Relaxed crystal structures

ZnGa2SiN4 (Pmn21), relaxed in HSE06:
{"group": "Pmn2_1", "cell": {"a": 6.317, "b": 5.373, "c": 5.1}, "sites": [["Ga", "4b", 0.2488, 0.3291, 0], ["Zn", "2a", 0.5, 0.8402, -0.0014], ["Si", "2a", 0, 0.8247, 0.0006], ["N", "4b", 0.2244, 0.672, 0.8812], ["N", "2a", 0, 0.1361, 0.9005], ["N", "2a", 0.5, 0.1909, 0.8428]]}

TiSiO2F4 (Cmme), relaxed in HSE06:
{"group": "Cmme", "cell": {"a": 7.808, "b": 7.486, "c": 10.585}, "sites": [["Ti", "4c", 0, 0, 0], ["Si", "4g", 0, 0.25, 0.2537], ["O", "8m", 0, 0.0768, 0.1626], ["F", "4a", 0.25, 0, 0], ["F", "4g", 0, 0.25, 0.9454], ["F", "8n", 0.1626, 0.25, 0.34]]}

Cs2CdSiO4 (I-4), relaxed in HSE06:
{"group": "I-4", "cell": {"a": 6.048, "c": 8.202}, "sites": [["Si", "2a", 0, 0, 0], ["Cd", "2c", 0, 0.5, 0.25], ["Cs", "2b", 0, 0, 0.5], ["Cs", "2d", 0, 0.5, 0.75], ["O", "8g", 0.0888, 0.2065, 0.1124]]}

MgIn2SiN4 (Pmn21), relaxed in HSE06:
{"group": "Pmn2_1", "cell": {"a": 6.724, "b": 5.702, "c": 5.369}, "sites": [["In", "4b", 0.2476, 0.3211, 0], ["Mg", "2a", 0.5, 0.846, -0.0033], ["Si", "2a", 0, 0.8252, 0.0024], ["N", "4b", 0.2207, 0.6861, 0.9012], ["N", "2a", 0, 0.1126, 0.8853], ["N", "2a", 0.5, 0.1723, 0.8276]]}

CdGa2SiN4 (Pmn21), relaxed in HSEsol:
{"group": "Pmn2_1", "cell": {"a": 6.476, "b": 5.412, "c": 5.18}, "sites": [["Ga", "4b", 0.2487, 0.3314, 0], ["Cd", "2a", 0.5, 0.8389, -0.0013], ["Si", "2a", 0, 0.8154, 0.0008], ["N", "4b", 0.212, 0.6635, 0.8711], ["N", "2a", 0, 0.1324, 0.9277], ["N", "2a", 0.5, 0.2198, 0.8355]]}

Na2HgSiO4 (Pc), relaxed in HSEsol:
{"group": "Pn", "cell": {"a": 6.925, "b": 5.794, "c": 5.469, "beta": 90.3}, "sites": [["Si", "2a", 0.125, 0.8167, 0], ["Hg", "2a", 0.3681, 0.3197, -0.0031], ["Na", "2a", 0.1252, 0.1588, 0.4897], ["Na", "2a", 0.3788, 0.6841, 0.4945], ["O", "2a", 0.1205, 0.8134, 0.2976], ["O", "2a", 0.9292, 0.6908, 0.8981], ["O", "2a", 0.1292, 0.0829, 0.9008], ["O", "2a", 0.3214, 0.6863, 0.9063]]}

Zn2SnSiN4 (Pc), relaxed in HSE06:
{"group": "Pn", "cell": {"a": 6.481, "b": 5.547, "c": 5.246, "beta": 90.14}, "sites": [["Si", "2a", 0.125, 0.8277, 0], ["Sn", "2a", 0.3733, 0.3295, -0.0007], ["Zn", "2a", 0.1263, 0.1546, 0.4981], ["Zn", "2a", 0.3768, 0.679, 0.4997], ["N", "2a", 0.1248, 0.8211, 0.3325], ["N", "2a", 0.9016, 0.6808, 0.8909], ["N", "2a", 0.1259, 0.1247, 0.8888], ["N", "2a", 0.3486, 0.6821, 0.8897]]}
